Relaxed structures: F-43m InSb(111)A on Pnma PbBr2(001)

4 cells of InSb(111)A on 2 of PbBr2(001), with [1-10] along [1-10]; the film is strained by +2.5% and +0.2% in the plane and −0.7% along its normal. The learned potential PET-MAD placed the film on the substrate, for up to three pairs of terminations. DFT then relaxed up to 6 Å on each side of the interface, with the rest of the substrate held and the rest of the film rigid, and the same atoms of each slab alone.

The interface (32 Br, 24 In, 16 Pb and 24 Sb atoms), relaxed in r2SCAN+rVV10:
96
Lattice="4.7317 8.0107 0 -4.7317 8.0107 0 0 0 56" pbc="T T F"
Br -1.178 7.851 7.082
Br 3.554 7.851 7.082
Br 1.181 2.741 7.727
Br 1.181 10.751 7.727
Pb -3.544 6.066 8.019
Pb 1.187 6.066 8.019
Pb -1.188 9.825 9.331
Pb 3.544 9.825 9.331
Br -1.177 4.968 9.502
Br -1.177 12.979 9.502
Br -3.549 7.788 10.285
Br 1.183 7.788 10.285
Br 1.183 3.863 11.974
Br 1.183 11.873 11.974
Pb -1.183 5.88 12.656
Pb -1.183 13.891 12.656
Br -1.183 9.15 12.778
Br 3.549 9.15 12.778
Br -3.549 6.871 14.277
Br 1.183 6.871 14.277
Pb 1.183 2.13 14.398
Pb 1.183 10.141 14.398
Br -1.183 4.148 15.081
Br -1.183 12.159 15.081
Br -1.183 8.153 16.761
Br 3.549 8.153 16.761
Pb -3.549 6.136 17.443
Pb 1.183 6.136 17.443
Br 1.183 2.866 17.565
Br 1.183 10.877 17.565
Br -1.183 5.145 19.064
Br -1.183 13.155 19.064
Pb -1.183 9.886 19.186
Pb 3.549 9.886 19.186
Br -3.547 7.864 19.85
Br 1.185 7.862 19.837
Br 1.185 11.857 21.539
Br 1.184 3.821 21.556
Pb -1.208 5.874 22.252
Br -1.153 9.007 22.314
Br 3.525 9.011 22.311
Pb -1.195 13.893 22.26
Br -3.553 6.741 23.97
Pb -3.544 9.888 23.962
Pb 1.187 10.006 23.955
Br 1.189 6.827 24.135
Br -1.139 3.889 24.493
Br -1.22 11.897 24.493
In -1.015 3.87 27.397
In 1.194 7.42 27.354
In -1.332 11.881 27.398
Sb 1.192 2.057 27.484
Sb 3.866 6.65 27.526
Sb -1.477 6.651 27.524
Sb 1.192 10.373 27.495
In -1.175 6.438 30.343
In 3.564 6.437 30.345
In 1.194 2.38 30.366
In 1.194 10.422 30.398
Sb 1.194 5.103 31.265
Sb -1.167 9.112 31.305
Sb 3.556 9.112 31.305
Sb 1.195 13.129 31.288
In 1.192 5.145 34.122
In -1.174 9.15 34.122
In 3.558 9.15 34.122
In 1.192 13.155 34.122
Sb -1.173 3.828 35.035
Sb -3.539 7.833 35.035
Sb 1.193 7.833 35.035
Sb -1.173 11.839 35.035
In -1.173 3.81 37.865
In -3.539 7.815 37.865
In 1.192 7.815 37.865
In -1.174 11.82 37.865
Sb 1.193 2.493 38.778
Sb -1.173 6.498 38.778
Sb 3.559 6.498 38.778
Sb 1.193 10.504 38.778
In 1.192 2.475 41.608
In -1.174 6.48 41.608
In 3.558 6.48 41.608
In 1.192 10.485 41.608
Sb 1.193 5.163 42.522
Sb -1.173 9.168 42.522
Sb 3.559 9.168 42.522
Sb 1.193 13.174 42.522
In 1.18 5.184 45.39
In 3.437 9.249 45.375
In -1.071 9.254 45.374
In 1.18 13.082 45.375
Sb -3.546 7.883 46.004
Sb -1.171 3.885 46.383
Sb 1.183 7.855 46.395
Sb -1.196 11.897 46.387
In -3.552 7.784 48.937

The strained slab of F-43m InSb(111)A alone (24 In and 24 Sb atoms), relaxed in r2SCAN+rVV10:
48
Lattice="4.7317 8.0107 0 -4.7317 8.0107 0 0 0 34.56" pbc="T T F"
In -0.964 3.829 6.545
Sb -1.44 6.61 6.548
Sb 3.829 6.608 6.548
In 1.195 7.55 6.548
In -1.384 11.839 6.545
Sb -3.54 10.002 6.555
Sb 1.192 10.452 6.599
In 1.194 2.407 9.405
In -1.176 6.441 9.406
In 3.566 6.44 9.406
In 1.195 10.445 9.473
Sb 1.195 5.114 10.346
Sb -1.172 9.124 10.373
Sb 3.562 9.123 10.373
Sb 1.195 13.145 10.37
In 1.189 5.14 13.192
In -1.177 9.145 13.192
In 3.555 9.145 13.192
In 1.189 13.151 13.192
Sb -1.176 3.823 14.105
Sb -3.542 7.829 14.105
Sb 1.19 7.829 14.105
Sb -1.176 11.834 14.105
In -1.177 3.805 16.935
In -3.543 7.81 16.935
In 1.189 7.81 16.935
In -1.177 11.816 16.935
Sb 1.19 2.488 17.848
Sb -1.176 6.493 17.848
Sb 3.555 6.493 17.848
Sb 1.19 10.499 17.848
In 1.189 2.47 20.678
In -1.177 6.475 20.678
In 3.555 6.475 20.678
In 1.189 10.48 20.678
Sb 1.19 5.158 21.591
Sb -1.176 9.164 21.591
Sb 3.556 9.164 21.591
Sb 1.19 13.169 21.591
In -1.075 9.249 24.444
In 3.433 9.244 24.445
In 1.177 13.078 24.444
In 1.177 5.179 24.46
Sb -3.549 7.878 25.073
Sb -1.175 3.88 25.453
Sb 1.18 7.85 25.464
Sb -1.199 11.893 25.457
In -3.555 7.779 28.007

The interface (32 Br, 24 In, 16 Pb and 24 Sb atoms), relaxed in r2SCAN+rVV10:
96
Lattice="4.7317 8.0107 0 -4.7317 8.0107 0 0 0 56" pbc="T T F"
Br -1.178 7.851 7.552
Br 3.554 7.851 7.552
Br 1.181 2.741 8.196
Br 1.181 10.751 8.196
Pb -3.544 6.066 8.488
Pb 1.187 6.066 8.488
Pb -1.188 9.825 9.8
Pb 3.544 9.825 9.8
Br -1.177 4.968 9.971
Br -1.177 12.979 9.971
Br -3.549 7.788 10.754
Br 1.183 7.788 10.754
Br 1.183 3.863 12.443
Br 1.183 11.873 12.443
Pb -1.183 5.88 13.125
Pb -1.183 13.891 13.125
Br -1.183 9.15 13.247
Br 3.549 9.15 13.247
Br -3.549 6.871 14.746
Br 1.183 6.871 14.746
Pb 1.183 2.13 14.868
Pb 1.183 10.141 14.868
Br -1.183 4.148 15.55
Br -1.183 12.159 15.55
Br -1.183 8.153 17.23
Br 3.549 8.153 17.23
Pb -3.549 6.136 17.913
Pb 1.183 6.136 17.913
Br 1.183 2.866 18.034
Br 1.183 10.877 18.034
Br -1.183 5.145 19.534
Br -1.183 13.155 19.534
Pb -1.183 9.886 19.655
Pb 3.549 9.886 19.655
Br -3.451 7.888 20.35
Br 1.095 7.9 20.358
Br 0.866 3.953 22.36
Pb -1.214 6.18 22.407
Br 1.57 11.943 22.443
Br 3.602 8.808 22.768
Br -1.18 9.517 22.871
Pb -1.147 13.983 24.066
Pb 1.095 1.899 24.433
Pb 1.557 9.812 24.625
Br -3.046 6.889 24.72
Br 0.712 6.866 24.656
Br -1.161 11.531 26.014
Br -1.171 3.904 26.055
Sb 3.509 7.859 26.396
In 1.483 7.907 28.418
In -3.892 7.98 28.392
In -1.229 3.945 28.712
In -1.206 11.774 28.74
Sb -1.201 8.983 29.205
Sb 1.188 5.244 29.426
Sb 1.105 13.304 29.404
Sb 3.511 9.367 29.788
In -1.215 9.147 32.145
In 1.138 5.184 32.271
In 1.16 13.195 32.255
In 3.514 9.209 32.523
Sb 1.149 2.488 33.208
Sb -1.217 6.494 33.208
Sb 3.515 6.494 33.208
Sb 1.149 10.499 33.208
In 1.148 2.506 36.038
In -1.218 6.512 36.038
In 3.514 6.512 36.038
In 1.148 10.517 36.038
Sb -1.217 3.823 36.951
Sb -3.583 7.829 36.951
Sb 1.149 7.829 36.951
Sb -1.217 11.834 36.951
In -1.218 3.842 39.781
In -3.584 7.847 39.781
In 1.148 7.847 39.781
In -1.218 11.852 39.781
Sb 1.149 5.158 40.694
Sb -1.217 9.164 40.694
Sb 3.515 9.164 40.694
Sb 1.149 13.169 40.694
In 1.148 5.177 43.525
In -1.218 9.182 43.525
In 3.514 9.182 43.525
In 1.148 13.187 43.525
Sb 1.148 2.484 44.386
Sb -1.201 6.498 44.45
Sb 1.149 10.475 44.445
Sb 3.498 6.497 44.45
In 1.14 2.472 47.205
In -1.788 6.153 47.195
In 1.14 11.088 47.202
In -0.666 14.16 47.197
Sb -1.161 3.733 48.462
Sb -3.595 7.879 48.471
Sb -1.287 11.742 48.466

The strained slab of F-43m InSb(111)A alone (24 In and 24 Sb atoms), relaxed in r2SCAN+rVV10:
48
Lattice="4.7317 8.0107 0 -4.7317 8.0107 0 0 0 35.84" pbc="T T F"
Sb 3.519 9.237 6.787
In -1.213 3.442 8.782
In -3.981 8.136 8.781
In 1.558 8.138 8.785
In -1.213 11.908 9.466
Sb 1.052 5.283 9.611
Sb -1.213 9.085 9.598
Sb 1.253 13.293 9.609
Sb 3.522 9.227 10.519
In -1.214 9.146 12.543
In 1.181 13.213 12.549
In 1.119 5.204 12.55
In 3.515 9.195 13.197
Sb 1.15 2.49 13.607
Sb -1.216 6.495 13.607
Sb 3.516 6.495 13.607
Sb 1.15 10.501 13.607
In 1.149 2.508 16.437
In -1.216 6.513 16.437
In 3.515 6.513 16.437
In 1.15 10.519 16.437
Sb -1.216 3.825 17.351
Sb -3.582 7.83 17.351
Sb 1.15 7.83 17.351
Sb -1.216 11.836 17.351
In -1.216 3.843 20.18
In -3.582 7.849 20.18
In 1.15 7.849 20.18
In -1.216 11.854 20.18
Sb 1.15 5.16 21.094
Sb -1.216 9.165 21.094
Sb 3.516 9.165 21.094
Sb 1.15 13.171 21.094
In 1.15 5.178 23.924
In -1.216 9.184 23.924
In 3.515 9.184 23.924
In 1.149 13.189 23.924
Sb 1.15 2.486 24.786
Sb -1.2 6.499 24.849
Sb 3.499 6.499 24.849
Sb 1.15 10.477 24.845
In 1.141 2.474 27.605
In -1.787 6.154 27.594
In 1.142 11.09 27.601
In -0.665 14.162 27.597
Sb -1.159 3.735 28.861
Sb -3.594 7.88 28.87
Sb -1.285 11.744 28.865
